Relaxed surfaces of NaAgTe (Pnma)

Miller indices refer to the conventional cell with roughly a = 7.7 Å, b = 4.7 Å, c = 8.3 Å. A slab's termination, or an adsorbate's site, needn't be the most stable one. Unless it was free, the lattice is the bulk crystal's, which may come from another functional.

A (210) slab (16 Ag, 16 Na and 16 Te atoms), relaxed in r2SCAN+rVV10:
48
Lattice="8.4236 0 0 0 11.9288 0 0 0 25.1764" pbc="T T F"
Te 5.272 1.213 7.166
Te 7.363 7.177 7.166
Na 6.784 4.031 7.494
Na 5.851 9.995 7.494
Ag 7.622 0.861 8.505
Ag 5.013 6.826 8.505
Na 2.716 0.056 8.63
Na 1.495 6.02 8.63
Ag 3.834 2.98 8.657
Ag 0.378 8.945 8.657
Te 1.062 2.894 8.798
Te 3.15 8.859 8.798
Te 5.21 4.689 10.361
Te 7.425 10.653 10.361
Na 5.68 1.487 10.621
Na 6.955 7.452 10.621
Ag 7.95 3.94 10.998
Ag 4.686 9.905 10.998
Ag 0.489 1.129 11.118
Ag 3.722 7.093 11.118
Na 2.643 3.511 11.706
Na 1.568 9.476 11.706
Te 3.163 0.312 11.876
Te 1.049 6.276 11.876
Te 7.375 2.205 13.3
Te 5.261 8.17 13.3
Na 5.78 4.971 13.471
Na 6.855 10.935 13.471
Ag 4.701 1.389 14.058
Ag 7.934 7.353 14.058
Ag 0.474 4.542 14.178
Ag 3.738 10.506 14.178
Na 1.469 1.03 14.555
Na 2.743 6.994 14.555
Te 3.213 3.793 14.815
Te 0.998 9.757 14.815
Te 7.362 5.587 16.379
Te 5.273 11.552 16.379
Na 6.928 2.462 16.547
Ag 4.59 5.501 16.519
Na 5.707 8.426 16.547
Ag 8.046 11.466 16.519
Ag 3.411 1.656 16.671
Ag 0.801 7.621 16.671
Na 1.639 4.451 17.682
Na 2.572 10.416 17.682
Te 1.06 1.305 18.01
Te 3.151 7.269 18.01

A (013) slab (20 Ag, 20 Na and 20 Te atoms), relaxed in r2SCAN+rVV10:
60
Lattice="7.7498 0 0 0 15.9996 0 0 0 25.3524" pbc="T T F"
Te 5.958 2.021 7.343
Te 5.666 10.021 7.343
Na 3.94 7.319 7.588
Na 7.685 15.319 7.588
Te 1.697 5.197 7.996
Te 2.178 13.197 7.996
Ag 6.642 4.595 8.191
Ag 4.983 12.595 8.191
Ag 0.781 2.521 8.379
Na 0.003 7.816 8.445
Ag 3.094 10.521 8.379
Na 3.872 15.815 8.445
Na 3.98 3.44 9.508
Na 7.645 11.439 9.508
Ag 6.558 1.125 9.949
Ag 5.067 9.125 9.949
Te 5.565 6.273 10.13
Te 6.06 14.273 10.13
Ag 2.6 6.342 10.395
Ag 1.275 14.342 10.395
Te 1.944 1.187 10.493
Te 1.931 9.186 10.493
Na 0.204 4.094 10.883
Na 3.67 12.094 10.883
Na 7.501 7.587 12.32
Na 4.124 15.587 12.32
Te 5.789 2.348 12.352
Te 5.835 10.348 12.352
Ag 4.797 5.013 12.607
Ag 6.828 13.012 12.607
Ag 2.953 2.697 12.745
Ag 0.922 10.697 12.745
Na 0.249 0.123 13.032
Te 1.96 5.362 13
Na 3.626 8.123 13.032
Te 1.914 13.362 13
Na 7.545 3.616 14.469
Na 4.079 11.616 14.469
Te 5.806 6.523 14.859
Te 5.819 14.523 14.859
Ag 5.15 1.367 14.958
Ag 6.474 9.367 14.958
Te 2.185 1.437 15.222
Te 1.69 9.436 15.222
Ag 1.192 6.585 15.403
Ag 2.683 14.585 15.403
Na 3.77 4.27 15.845
Na 0.105 12.27 15.845
Na 3.878 7.894 16.907
Na 7.747 15.894 16.907
Ag 6.969 5.189 16.973
Ag 4.656 13.189 16.973
Ag 1.108 3.115 17.162
Ag 2.767 11.115 17.162
Te 6.053 2.513 17.357
Te 5.572 10.513 17.357
Na 3.81 0.391 17.765
Na 0.065 8.391 17.765
Te 1.792 5.689 18.009
Te 2.083 13.688 18.009

A (112) slab (16 Ag, 16 Na and 16 Te atoms), relaxed in r2SCAN+rVV10:
48
Lattice="8.9788 0 0 -4.3993 11.4988 0 0 0 24.9255" pbc="T T F"
Te -1.97 5.997 7.328
Te 3.467 8.814 7.306
Na 0.448 7.956 7.716
Ag -3.63 10.662 7.887
Na 2.881 1.901 8.061
Na 4.031 5.908 8.357
Ag 6.59 3.517 8.54
Na 2.067 11.251 8.529
Ag 0.177 4.659 8.554
Te -0.09 1.84 8.684
Te -0.996 10.521 8.76
Ag -2.849 8.135 8.902
Ag 3.399 8.514 10.078
Te 4.46 3.355 10.274
Te 1.345 6.364 10.384
Na -1.809 5.496 10.703
Na -3.573 10.97 10.849
Ag 6.998 1.932 10.942
Ag 4.224 0.549 11.066
Na 1.415 3.178 11.246
Na -0.275 8.835 11.402
Te 2.317 10.71 11.727
Ag 3.766 5.749 11.778
Te 5.681 7.904 11.779
Te -1.102 3.595 13.146
Ag 0.813 5.75 13.148
Te 2.263 0.789 13.199
Na 4.855 2.664 13.523
Na 3.165 8.321 13.679
Ag 0.356 10.949 13.859
Ag -2.419 9.567 13.983
Na 8.153 0.529 14.077
Na 6.389 6.003 14.222
Te 3.234 5.134 14.542
Te 0.12 8.144 14.652
Ag 1.181 2.984 14.848
Ag 7.428 3.364 16.023
Te 5.576 0.978 16.165
Te 4.67 9.658 16.242
Na 2.513 0.248 16.396
Ag 4.402 6.839 16.372
Ag -2.011 7.981 16.386
Na 0.548 5.591 16.569
Na 1.698 9.598 16.865
Ag 8.209 0.837 17.039
Na 4.131 3.542 17.209
Te 1.113 2.685 17.62
Te 6.549 5.502 17.597

A (111) slab (12 Ag, 12 Na and 12 Te atoms), relaxed in r2SCAN+rVV10:
36
Lattice="8.9788 0 0 2.2897 9.2883 0 0 0 24.925" pbc="T T F"
Na 2.925 0.609 7.576
Ag 6.569 1.683 8.092
Te 8.958 0.66 8.254
Ag 2.936 7.254 8.252
Te 10.143 5.186 8.368
Na 8.777 7.862 8.902
Na 7.122 4.61 9.106
Te 5.64 7.313 9.188
Te 4.453 2.604 9.299
Ag 3.655 5.241 10.039
Na 1.39 2.676 10.229
Ag 7.255 1.347 10.769
Ag 4.351 0.193 10.884
Na 3.069 8.29 11.042
Ag 9.945 5.685 11.144
Te 7.913 3.749 12.063
Te 8.972 8.263 12.105
Na 6.324 6.455 12.257
Na 4.944 2.833 12.668
Te 2.296 1.025 12.82
Te 3.356 5.539 12.862
Ag 1.323 3.604 13.781
Na 8.199 0.998 13.883
Ag 6.917 9.096 14.041
Ag 4.014 7.941 14.156
Na 9.878 6.612 14.696
Ag 7.613 4.047 14.886
Te 6.816 6.684 15.626
Te 5.628 1.975 15.737
Na 4.146 4.678 15.819
Na 2.492 1.426 16.023
Te 1.125 4.102 16.557
Ag 8.332 2.034 16.673
Te 2.31 8.628 16.671
Ag 4.699 7.605 16.833
Na 8.343 8.68 17.349
